Trigonal ZrTaGaC from first principles

ZrTaGaC was derived from HfTaGaC (P-3m1; itself a constructed crystal) by replacing Hf by Zr.

Method
r2SCAN: meta-GGA DFT (VASP), gave the structure
PET-MAD-S 1.6: machine-learned potential, relaxed for itself
MS1: meta-GGA DFT (VASP), relaxed for itself

Computing times, on virtual CPUs of a shared AMD EPYC server
Method | k-points | One run
r2SCAN (VASP) | 13×13×3 | 3.1 min on 2 CPUs
LAK (VASP) | 13×13×3 | 5.1 min on 2 CPUs
MS1 (VASP) | 13×13×3 | 4.2 min on 2 CPUs
PET-MAD-S 1.6 | n/a | under 1 s on 1 CPU
One run is the wall time to compute the 8-atom cell from scratch, at fixed geometry with those k-points, plus any analysis of its bands, orbitals and charges, which differs between methods.

The formation energy's elemental references include diamond-cubic C. Optical values are for the mean permittivity over polarisations, from direct transitions, broadened by 0.1 eV or more, and lack excitons, local fields and phonons. They have a k-mesh of their own (20×20×4), which can leave them a few per cent off. Free electrons have Gaussian fillings of 0.2 eV here, and an assumed damping of 0.1 eV. In tests on known metals, the reflectance of orange or red light was typically 5 points off, but up to 30 in coloured ones such as copper and gold. In tests on known crystals, the index and extinction at 193 nm were typically 0.1 off, and at times 0.6. MS1 is a meta-GGA “made simple”, with one fitted parameter. The density of states is a broadened average over interpolated bands, and can be 20% or more from the value at the Fermi level itself.

Structure
The crystal is trigonal (P-3m1). Its primitive cell in POSCAR format:
ZrTaGaC
1.0
3.2225 0 0
-1.6112 2.7908 0
0 0 13.811
C Ga Zr Ta
2 2 2 2
Direct
0 0 0
0 0 0.5
0.3333 0.6667 0.7413
0.6667 0.3333 0.2587
0.3333 0.6667 0.0939
0.6667 0.3333 0.9061
0.3333 0.6667 0.4146
0.6667 0.3333 0.5854

Stability
At 0 K, PET-MAD-S 1.6 finds no imaginary vibration in a supercell of 32 atoms.

Properties
Property | Method and value
Formation energy (eV/atom) | r2SCAN gives −0.715, PET-MAD-S 1.6 gives −0.715, MS1 gives −0.629
Volume per atom (Å³) | r2SCAN gives 15.53, PET-MAD-S 1.6 gives 15.54, MS1 gives 15.36
Reflectance at 589 nm (%) | r2SCAN gives 46.9, MS1 gives 48.7
Refractive index at 589 nm | r2SCAN gives 3.55, MS1 gives 3.62
Extinction coefficient at 193 nm | r2SCAN gives 2.17, MS1 gives 2.24
Bulk modulus (GPa) | PET-MAD-S 1.6 gives 159
Density of states at E_F (states/eV per atom) | r2SCAN gives 0.29, MS1 gives 0.27

It has no band gap in r2SCAN, and the states at the Fermi level are mainly Ta d and Zr d.